Relaxed point defects in LaMg11Hg (C2/m)

Each is one defect in a periodic cell, named by the atoms that it adds and removes. Nearby atoms may have rearranged, and its site needn't be the most stable one. Unless it was free, the lattice is the bulk crystal's, which may come from another functional.

One interstitial H atom (HHgLaMg11), relaxed in r2SCAN with the lattice free:
14
Lattice="5.8937 0 -0.0035 -2.8579 0 7.242 -14.7342 -7.2084 0.0089" pbc="T T T"
Mg -11.687 -5.668 1.543
Mg -2.846 -1.53 1.538
Mg -8.702 -4.7 2.501
Mg -5.755 -2.498 2.499
Mg -16.044 -7.203 3.539
Hg -13.087 -7.203 3.591
Mg -5.777 -4.634 4.591
Mg -2.83 -2.563 4.59
H -15.844 -7.203 5.503
Mg -8.633 -5.672 5.608
Mg 0.208 -1.525 5.603
La -17.45 -7.203 7.158
Mg -10.122 -3.596 7.197
Mg -7.176 -3.601 7.196
